Relaxed structures: amorphous La0.6Al0.4O1.09N0.27 on 4H-SiC

The learned potential PET-MAD made the insulator by melting and quenching. DFT then relaxed each cell, the stacks only partly.

A periodic stack with two interfaces, and hydrogen caps where the channel is cut (Al17C120H24La25N14O54Si120), relaxed in r2SCAN:
374
Lattice="9.2284 5.328 0 -9.2284 5.328 0 0 0 47.1257" pbc="T T T"
Si -3.171 5.273 0.029
Si 6.165 5.293 0.014
Si 4.659 7.933 0.127
C 3.057 1.773 0.499
Si -1.567 2.653 0.508
C 1.5 4.434 0.54
C -0.008 1.749 0.584
C 4.61 4.43 0.599
C -3.09 7.069 0.596
C -0.014 7.063 0.555
C 3.072 7.088 0.623
C -1.545 9.724 0.648
C 1.514 9.73 0.602
C -4.672 4.399 0.673
C -1.6 4.431 0.687
C 6.167 7.032 0.755
Si 3.077 1.785 2.439
Si 0.012 1.768 2.541
Si -4.634 4.439 2.527
Si 1.537 4.44 2.45
Si 4.612 4.43 2.485
Si -3.084 7.101 2.488
Si 0.004 7.095 2.471
Si 3.066 7.104 2.503
Si -1.538 9.751 2.516
Si 1.534 9.753 2.492
Si -1.545 4.454 2.572
Si 6.148 7.083 2.614
C -1.538 0.888 3.142
C 1.538 0.888 3.142
C -6.152 3.552 3.142
C -3.076 3.552 3.142
C 0 3.552 3.142
C 3.076 3.552 3.142
C 6.152 3.552 3.142
C -4.614 6.216 3.142
C -1.538 6.216 3.142
C 1.538 6.216 3.142
C 4.614 6.216 3.142
C 0 8.88 3.142
Si -1.538 0.888 5.036
Si 1.538 0.888 5.036
Si -6.152 3.552 5.036
Si -3.076 3.552 5.036
Si 0 3.552 5.036
Si 3.076 3.552 5.036
Si 6.152 3.552 5.036
Si -4.614 6.216 5.036
Si -1.538 6.216 5.036
Si 1.538 6.216 5.036
Si 4.614 6.216 5.036
Si 0 8.88 5.036
C -3.076 1.776 5.666
C 0 1.776 5.666
C 3.076 1.776 5.666
C -7.69 4.44 5.666
C -4.614 4.44 5.666
C -1.538 4.44 5.666
C 1.538 4.44 5.666
C 4.614 4.44 5.666
C 7.69 4.44 5.666
C -3.076 7.104 5.666
C 0 7.104 5.666
C 3.076 7.104 5.666
Si -3.076 1.776 7.554
Si 0 1.776 7.554
Si 3.076 1.776 7.554
Si -7.69 4.44 7.554
Si -4.614 4.44 7.554
Si -1.538 4.44 7.554
Si 1.538 4.44 7.554
Si 4.614 4.44 7.554
Si 7.69 4.44 7.554
Si -3.076 7.104 7.554
Si 0 7.104 7.554
Si 3.076 7.104 7.554
C 0 0 8.178
C -4.614 2.664 8.178
C -1.538 2.664 8.178
C 1.538 2.664 8.178
C 4.614 2.664 8.178
C -6.152 5.328 8.178
C -3.076 5.328 8.178
C 0 5.328 8.178
C 3.076 5.328 8.178
C 6.152 5.328 8.178
C -1.538 7.992 8.178
C 1.538 7.992 8.178
Si 0 0 10.071
Si -4.614 2.664 10.071
Si -1.538 2.664 10.071
Si 1.538 2.664 10.071
Si 4.614 2.664 10.071
Si -6.152 5.328 10.071
Si -3.076 5.328 10.071
Si 0 5.328 10.071
Si 3.076 5.328 10.071
Si 6.152 5.328 10.071
Si -1.538 7.992 10.071
Si 1.538 7.992 10.071
C -3.076 1.776 10.702
C 0 1.776 10.702
C 3.076 1.776 10.702
C -7.69 4.44 10.702
C -4.614 4.44 10.702
C -1.538 4.44 10.702
C 1.538 4.44 10.702
C 4.614 4.44 10.702
C 7.69 4.44 10.702
C -3.076 7.104 10.702
C 0 7.104 10.702
C 3.076 7.104 10.702
H -3.076 1.776 11.772
H 0 1.776 11.772
H 3.076 1.776 11.772
H -7.69 4.44 11.772
H -4.614 4.44 11.772
H -1.538 4.44 11.772
H 1.538 4.44 11.772
H 4.614 4.44 11.772
H 7.69 4.44 11.772
H -3.076 7.104 11.772
H 0 7.104 11.772
H 3.076 7.104 11.772
H -3.076 1.776 15.632
H 0 1.776 15.632
H 3.076 1.776 15.632
H -7.69 4.44 15.632
H -4.614 4.44 15.632
H -1.538 4.44 15.632
H 1.538 4.44 15.632
H 4.614 4.44 15.632
H 7.69 4.44 15.632
H -3.076 7.104 15.632
H 0 7.104 15.632
H 3.076 7.104 15.632
C -3.076 1.776 16.702
C 0 1.776 16.702
C 3.076 1.776 16.702
C -7.69 4.44 16.702
C -4.614 4.44 16.702
C -1.538 4.44 16.702
C 1.538 4.44 16.702
C 4.614 4.44 16.702
C 7.69 4.44 16.702
C -3.076 7.104 16.702
C 0 7.104 16.702
C 3.076 7.104 16.702
Si 0 0 17.333
Si -4.614 2.664 17.333
Si -1.538 2.664 17.333
Si 1.538 2.664 17.333
Si 4.614 2.664 17.333
Si -6.152 5.328 17.333
Si -3.076 5.328 17.333
Si 0 5.328 17.333
Si 3.076 5.328 17.333
Si 6.152 5.328 17.333
Si -1.538 7.992 17.333
Si 1.538 7.992 17.333
C 0 0 19.227
C -4.614 2.664 19.227
C -1.538 2.664 19.227
C 1.538 2.664 19.227
C 4.614 2.664 19.227
C -6.152 5.328 19.227
C -3.076 5.328 19.227
C 0 5.328 19.227
C 3.076 5.328 19.227
C 6.152 5.328 19.227
C -1.538 7.992 19.227
C 1.538 7.992 19.227
Si -3.076 1.776 19.85
Si 0 1.776 19.85
Si 3.076 1.776 19.85
Si -7.69 4.44 19.85
Si -4.614 4.44 19.85
Si -1.538 4.44 19.85
Si 1.538 4.44 19.85
Si 4.614 4.44 19.85
Si 7.69 4.44 19.85
Si -3.076 7.104 19.85
Si 0 7.104 19.85
Si 3.076 7.104 19.85
C -3.076 1.776 21.738
C 0 1.776 21.738
C 3.076 1.776 21.738
C -7.69 4.44 21.738
C -4.614 4.44 21.738
C -1.538 4.44 21.738
C 1.538 4.44 21.738
C 4.614 4.44 21.738
C 7.69 4.44 21.738
C -3.076 7.104 21.738
C 0 7.104 21.738
C 3.076 7.104 21.738
Si -1.538 0.888 22.369
Si 1.538 0.888 22.369
Si -6.152 3.552 22.369
Si -3.076 3.552 22.369
Si 0 3.552 22.369
Si 3.076 3.552 22.369
Si 6.152 3.552 22.369
Si -4.614 6.216 22.369
Si -1.538 6.216 22.369
Si 1.538 6.216 22.369
Si 4.614 6.216 22.369
Si 0 8.88 22.369
C -1.538 0.888 24.262
C 1.538 0.888 24.262
C -6.152 3.552 24.262
C -3.076 3.552 24.262
C 0 3.552 24.262
C 3.076 3.552 24.262
C 6.152 3.552 24.262
C -4.614 6.216 24.262
C -1.538 6.216 24.262
C 1.538 6.216 24.262
C 4.614 6.216 24.262
C 0 8.88 24.262
Si -7.677 4.438 24.824
Si 7.676 4.434 24.844
Si -3.082 1.785 24.939
Si 0.007 1.791 24.862
Si 3.094 1.789 24.91
Si -1.545 4.437 24.931
Si 1.553 4.444 24.877
Si 4.613 4.447 24.926
Si -4.606 4.457 24.943
Si -3.08 7.094 24.925
Si 0.003 7.098 24.856
Si 3.085 7.105 24.89
C -7.669 4.47 26.723
C 1.574 4.47 26.735
C 0.027 7.121 26.694
C 0.037 1.804 26.841
C 3.11 1.826 26.791
C -1.511 4.434 26.837
C 7.679 4.445 26.762
C 4.628 4.473 26.84
C -3.064 7.117 26.803
C 3.104 7.146 26.754
C -3.066 1.801 26.86
C -4.605 4.497 26.851
Si 0 10.653 26.951
Si 0.039 5.357 27.32
Si 1.551 8.025 27.318
Si 1.62 2.747 27.436
Si -6.16 5.399 27.427
Si 3.082 5.39 27.405
Si -1.5 7.957 27.362
Si -4.626 2.732 27.488
Si -1.527 2.667 27.528
Si 4.655 2.693 27.499
Si 6.163 5.347 27.484
Si -3.019 5.365 27.598
O 0.241 5.466 28.938
O -1.402 7.95 28.945
O 1.571 8.066 28.924
O -6.443 5.491 29.032
O -4.658 2.794 29.109
O 1.622 2.827 29.071
O 4.648 2.754 29.139
O 6.277 5.253 29.121
O 2.918 5.524 29.061
O -1.377 2.499 29.168
N -2.897 5.355 29.288
Al 1.502 6.51 29.672
La 0.591 0.877 30.038
La -4.711 5.281 30.622
La -1.058 4.54 30.682
La 5.705 6.982 30.716
La -2.404 8.709 30.668
La 3.202 3.752 30.788
O -0.268 9.639 30.798
N 0.935 6.752 31.319
Al 0.875 8.59 31.594
O -3.163 3.766 31.749
O 4.089 5.752 31.745
O -6.994 4.398 31.841
O 0.339 2.254 31.868
O -4.177 7.553 31.856
O 7.236 5.764 32.547
Al 0.442 6.456 33.047
Al -0.445 1.286 33.13
N -0.697 5.043 33.232
O -0.054 8.237 33.205
N 3.162 3.744 33.324
Al 3.532 5.595 33.443
Al -6.882 4.96 33.52
Al -4.864 7.706 33.491
O -5.528 6.074 33.72
La -2.627 4.105 33.957
N -8.502 5.595 34.143
Al 6.675 6.001 34.245
N 1.889 6.165 34.168
La 1.109 3.747 34.425
N -1.399 2.151 34.513
O -6.334 3.735 34.641
N 4.897 6.218 34.645
Al -0.182 9.38 34.552
O -4.031 7.787 35.083
Al 2.084 7.628 35.221
O 7.458 4.618 35.26
O 0.539 8.375 35.886
O -3.928 3.917 36.078
La -5.239 5.957 36.149
Al 4.82 7.491 36.102
La 4.778 4.419 36.313
O 2.698 3.588 36.445
O 3.1 7.252 36.645
La -0.54 1.132 36.751
O -0.361 3.517 37.266
N 6.136 6.831 37.282
La -1.384 8.004 37.361
O -7.125 5.775 37.609
O -3.223 6.368 37.57
La -2.503 3.907 38.009
La 1.603 4.615 38.145
La 1.905 8.708 38.279
O 0.288 6.814 38.441
O -0.642 9.925 38.378
Al 5.246 6.737 38.892
O -4.942 2.975 38.962
O 4.167 5.309 38.97
Al -6.893 6.347 39.308
Al -3.508 6.707 39.308
O -5.185 6.562 39.6
O 1.518 2.518 39.672
O -2.389 8.007 39.675
O -2.823 5.245 40.047
O -7.18 4.806 40.178
N 6.348 6.814 40.432
O 1.645 5.186 40.456
La 7.632 4.861 40.674
La -0.582 6.098 40.69
La -4.917 4.26 40.937
Al 1.202 3.513 41.11
La 3.794 5.525 41.34
N -0.555 3.834 41.458
Al -1.832 2.503 41.695
O 3.371 7.532 42.153
O -0.886 1.075 42.442
O 2.481 3.564 42.356
O -0.172 6.847 42.806
O -4.713 5.449 42.907
O -2.335 9.128 43.041
O -2.761 3.186 43.09
La -2.257 5.652 43.789
La 0.027 8.883 43.89
La 3.166 1.828 43.992
La 1.384 5.16 44.093
La -5.18 3.414 44.172
La -1.04 1.996 44.577
Al 6.224 3.743 44.675
N 1.247 2.676 45.218
N -0.487 5.126 45.342
N -4.415 8.095 45.273
O -6.228 5.18 45.439
O 1.558 7.929 45.388
O -1.613 8.084 45.443
O 6.341 5.316 45.503
O 9.146 5.291 45.479
O 3.102 5.414 45.452
O -3.35 5.088 45.562
O 5.075 7.719 45.712
Si 1.497 2.684 46.911
Si -0.106 5.268 47
Si 1.54 7.947 47.049
Si -4.594 7.996 46.98
Si -6.193 5.289 47.071
Si 3.08 5.324 47.066
Si -1.551 7.953 47.116
Si -0.022 10.589 47.119

A periodic stack with two interfaces, and hydrogen caps where the channel is cut (Al17C120H24La25N14O54Si120), relaxed in r2SCAN:
374
Lattice="9.2284 5.328 0 -9.2284 5.328 0 0 0 47.3411" pbc="T T T"
Si -6.172 5.342 0.009
Si 1.539 8.005 0.03
Si -0.023 10.639 0.019
Si 6.149 5.309 0.084
Si -1.526 2.658 0.355
C -0.03 7.105 0.539
C 3.054 1.788 0.61
C 4.6 4.449 0.628
C -4.613 4.454 0.597
C -1.539 4.453 0.551
C 1.542 4.46 0.58
C -3.099 7.1 0.617
C 6.145 7.101 0.637
C 0.012 1.776 0.664
C -7.701 4.45 0.661
C 3.078 7.108 0.651
C -1.562 9.752 0.666
Si 3.075 1.778 2.498
Si -4.617 4.446 2.486
Si -1.537 4.45 2.515
Si 1.544 4.448 2.482
Si 4.61 4.435 2.513
Si -3.084 7.101 2.493
Si -0.005 7.102 2.476
Si 3.074 7.106 2.511
Si -1.543 9.755 2.532
Si 1.538 9.767 2.519
Si 0.011 1.774 2.555
Si 6.144 7.101 2.559
C -1.538 0.888 3.142
C 1.538 0.888 3.142
C -6.152 3.552 3.142
C -3.076 3.552 3.142
C 0 3.552 3.142
C 3.076 3.552 3.142
C 6.152 3.552 3.142
C -4.614 6.216 3.142
C -1.538 6.216 3.142
C 1.538 6.216 3.142
C 4.614 6.216 3.142
C 0 8.88 3.142
Si -1.538 0.888 5.036
Si 1.538 0.888 5.036
Si -6.152 3.552 5.036
Si -3.076 3.552 5.036
Si 0 3.552 5.036
Si 3.076 3.552 5.036
Si 6.152 3.552 5.036
Si -4.614 6.216 5.036
Si -1.538 6.216 5.036
Si 1.538 6.216 5.036
Si 4.614 6.216 5.036
Si 0 8.88 5.036
C -3.076 1.776 5.666
C 0 1.776 5.666
C 3.076 1.776 5.666
C -7.69 4.44 5.666
C -4.614 4.44 5.666
C -1.538 4.44 5.666
C 1.538 4.44 5.666
C 4.614 4.44 5.666
C 7.69 4.44 5.666
C -3.076 7.104 5.666
C 0 7.104 5.666
C 3.076 7.104 5.666
Si -3.076 1.776 7.554
Si 0 1.776 7.554
Si 3.076 1.776 7.554
Si -7.69 4.44 7.554
Si -4.614 4.44 7.554
Si -1.538 4.44 7.554
Si 1.538 4.44 7.554
Si 4.614 4.44 7.554
Si 7.69 4.44 7.554
Si -3.076 7.104 7.554
Si 0 7.104 7.554
Si 3.076 7.104 7.554
C 0 0 8.178
C -4.614 2.664 8.178
C -1.538 2.664 8.178
C 1.538 2.664 8.178
C 4.614 2.664 8.178
C -6.152 5.328 8.178
C -3.076 5.328 8.178
C 0 5.328 8.178
C 3.076 5.328 8.178
C 6.152 5.328 8.178
C -1.538 7.992 8.178
C 1.538 7.992 8.178
Si 0 0 10.071
Si -4.614 2.664 10.071
Si -1.538 2.664 10.071
Si 1.538 2.664 10.071
Si 4.614 2.664 10.071
Si -6.152 5.328 10.071
Si -3.076 5.328 10.071
Si 0 5.328 10.071
Si 3.076 5.328 10.071
Si 6.152 5.328 10.071
Si -1.538 7.992 10.071
Si 1.538 7.992 10.071
C -3.076 1.776 10.702
C 0 1.776 10.702
C 3.076 1.776 10.702
C -7.69 4.44 10.702
C -4.614 4.44 10.702
C -1.538 4.44 10.702
C 1.538 4.44 10.702
C 4.614 4.44 10.702
C 7.69 4.44 10.702
C -3.076 7.104 10.702
C 0 7.104 10.702
C 3.076 7.104 10.702
H -3.076 1.776 11.772
H 0 1.776 11.772
H 3.076 1.776 11.772
H -7.69 4.44 11.772
H -4.614 4.44 11.772
H -1.538 4.44 11.772
H 1.538 4.44 11.772
H 4.614 4.44 11.772
H 7.69 4.44 11.772
H -3.076 7.104 11.772
H 0 7.104 11.772
H 3.076 7.104 11.772
H -3.076 1.776 15.632
H 0 1.776 15.632
H 3.076 1.776 15.632
H -7.69 4.44 15.632
H -4.614 4.44 15.632
H -1.538 4.44 15.632
H 1.538 4.44 15.632
H 4.614 4.44 15.632
H 7.69 4.44 15.632
H -3.076 7.104 15.632
H 0 7.104 15.632
H 3.076 7.104 15.632
C -3.076 1.776 16.702
C 0 1.776 16.702
C 3.076 1.776 16.702
C -7.69 4.44 16.702
C -4.614 4.44 16.702
C -1.538 4.44 16.702
C 1.538 4.44 16.702
C 4.614 4.44 16.702
C 7.69 4.44 16.702
C -3.076 7.104 16.702
C 0 7.104 16.702
C 3.076 7.104 16.702
Si 0 0 17.333
Si -4.614 2.664 17.333
Si -1.538 2.664 17.333
Si 1.538 2.664 17.333
Si 4.614 2.664 17.333
Si -6.152 5.328 17.333
Si -3.076 5.328 17.333
Si 0 5.328 17.333
Si 3.076 5.328 17.333
Si 6.152 5.328 17.333
Si -1.538 7.992 17.333
Si 1.538 7.992 17.333
C 0 0 19.227
C -4.614 2.664 19.227
C -1.538 2.664 19.227
C 1.538 2.664 19.227
C 4.614 2.664 19.227
C -6.152 5.328 19.227
C -3.076 5.328 19.227
C 0 5.328 19.227
C 3.076 5.328 19.227
C 6.152 5.328 19.227
C -1.538 7.992 19.227
C 1.538 7.992 19.227
Si -3.076 1.776 19.85
Si 0 1.776 19.85
Si 3.076 1.776 19.85
Si -7.69 4.44 19.85
Si -4.614 4.44 19.85
Si -1.538 4.44 19.85
Si 1.538 4.44 19.85
Si 4.614 4.44 19.85
Si 7.69 4.44 19.85
Si -3.076 7.104 19.85
Si 0 7.104 19.85
Si 3.076 7.104 19.85
C -3.076 1.776 21.738
C 0 1.776 21.738
C 3.076 1.776 21.738
C -7.69 4.44 21.738
C -4.614 4.44 21.738
C -1.538 4.44 21.738
C 1.538 4.44 21.738
C 4.614 4.44 21.738
C 7.69 4.44 21.738
C -3.076 7.104 21.738
C 0 7.104 21.738
C 3.076 7.104 21.738
Si -1.538 0.888 22.369
Si 1.538 0.888 22.369
Si -6.152 3.552 22.369
Si -3.076 3.552 22.369
Si 0 3.552 22.369
Si 3.076 3.552 22.369
Si 6.152 3.552 22.369
Si -4.614 6.216 22.369
Si -1.538 6.216 22.369
Si 1.538 6.216 22.369
Si 4.614 6.216 22.369
Si 0 8.88 22.369
C -1.538 0.888 24.262
C 1.538 0.888 24.262
C -6.152 3.552 24.262
C -3.076 3.552 24.262
C 0 3.552 24.262
C 3.076 3.552 24.262
C 6.152 3.552 24.262
C -4.614 6.216 24.262
C -1.538 6.216 24.262
C 1.538 6.216 24.262
C 4.614 6.216 24.262
C 0 8.88 24.262
Si 0 1.784 24.904
Si 3.079 1.777 24.898
Si -7.69 4.44 24.901
Si -4.608 4.436 24.858
Si -1.53 4.436 24.893
Si 1.537 4.44 24.929
Si 4.615 4.431 24.884
Si -3.074 7.107 24.886
Si 0.002 7.1 24.913
Si 3.068 7.099 24.891
Si 6.155 7.095 24.868
Si -1.527 9.766 24.89
C -4.584 4.418 26.734
C 6.151 7.07 26.744
C 0.005 1.803 26.797
C -7.673 4.45 26.804
C -1.525 4.423 26.779
C 1.555 4.432 26.85
C 4.63 4.411 26.758
C -6.135 7.09 26.809
C -3.069 7.105 26.771
C 0.009 7.096 26.803
C 3.065 7.093 26.776
C -1.501 9.773 26.769
Si -3.046 5.326 27.311
Si 6.172 5.297 27.335
Si 4.616 7.947 27.302
Si 0.018 0.042 27.425
Si -1.573 2.642 27.416
Si -6.109 5.304 27.356
Si 3.125 5.314 27.434
Si -4.605 7.979 27.428
Si -1.517 8.003 27.428
Si 1.534 7.999 27.44
Si 1.563 2.647 27.461
Si -0.002 5.321 27.502
O -1.733 2.584 29.05
O -4.566 2.702 28.953
O -5.825 5.23 29.005
O 6.169 5.173 28.983
O -3.077 5.305 29.02
O 3.276 5.357 29.048
O 0.055 0.161 29.052
O 1.641 2.554 29.113
O -4.54 8.01 29.113
N -1.641 7.998 29.148
O 1.501 8.046 29.08
N -0.152 5.33 29.228
Al -4.447 4.301 29.629
Al 6.105 3.562 29.766
Al -1.647 6.278 29.857
La -0.098 3.284 30.491
La 1.874 6.223 30.539
La 5.811 6.786 30.73
La 0.135 9.362 30.667
La -6.21 6.695 30.8
O -4.332 3.943 31.311
O 6.085 4.106 31.443
O -7.058 4.796 31.487
N -1.88 6.411 31.631
O 1.741 4.228 31.99
O 3.856 6.475 32.143
N -1.706 2.444 32.181
O 0.979 7.419 32.52
La 4.014 4.117 32.717
La -2.653 4.618 32.882
O -5.409 6.902 33.022
La 3.024 8.659 33.04
N -0.325 10.307 33.041
La -1.555 8.081 33.227
Al -0.964 1.325 33.325
La 1.12 5.666 34.191
O -1.234 5.989 34.465
N -4.395 4.365 34.568
Al -5.357 6.024 34.599
Al -8.772 5.263 34.702
O 3.202 4.422 34.752
O -0.303 1.543 34.968
O 6.04 3.899 34.984
O -7.038 5.295 35.168
O 1.815 7.529 35.302
Al 4.397 3.545 35.745
O -0.409 9.408 35.752
N -4.742 7.053 35.958
Al 7.111 4.441 36.3
La -4.196 2.764 36.368
La -2.602 5.88 36.399
Al 0.711 8.146 36.552
O 6.717 6.083 36.818
Al -6.732 5.218 37.023
O -2.178 3.654 37.123
O -0.406 6.937 37.204
O 4.24 4.149 37.361
O 1.901 1.404 37.73
La -0.579 1.875 37.655
N -5.045 4.557 37.74
O -2.216 8.933 37.842
N 1.509 9.165 37.834
La -5.152 7.383 38.415
Al -1.287 7.632 38.614
O 3.618 7.059 38.787
Al 3.123 8.741 38.754
La 5.401 5.383 38.908
O -2.637 6.476 38.912
O -0.064 3.923 39.416
O -2.411 1.887 39.628
La -2.372 4.186 39.642
Al 0.792 9.482 39.585
O 0.097 0.423 39.868
La 1.533 5.774 39.916
O 3.218 3.467 40.031
N -0.154 7.935 40.013
O -6.706 4.072 40.304
La 1.055 2.345 40.813
O 5.94 4.468 41.003
O -3.109 3.924 41.918
La -1.668 8.128 41.889
N 1.96 5.092 41.986
La 6.786 6.523 42.005
La -5.322 4.845 42.061
La 3.965 3.813 42.28
O -6.533 6.825 42.301
O -0.455 2.321 42.76
O -0.693 6.318 42.994
O -3.555 7.318 43.149
O 7.794 4.68 43.274
O 4.833 5.956 43.281
O 2.68 8.93 43.408
La -1.596 4.469 43.858
La 1.457 6.368 43.85
La 1.134 1.057 44.172
Al -3.338 7.134 44.878
Al 7.64 4.539 44.991
Al 4.71 6.213 44.972
Al -6.104 3.568 45.08
N -3.004 5.463 45.503
O 0.07 5.279 45.581
N 4.613 7.935 45.596
O -1.862 8.178 45.627
O 1.42 2.642 45.695
O 4.613 2.67 45.699
O -6.234 5.22 45.703
N 9.051 5.319 45.711
O 3.242 5.43 45.656
O 6.15 5.367 45.728
O 1.697 8.044 45.745
Si -3.102 5.347 47.187
Si 0.026 5.323 47.202
Si -4.617 2.685 47.307
Si 1.53 2.687 47.295
Si 4.584 2.671 47.319
Si 3.08 5.349 47.305
Si -1.599 7.996 47.32
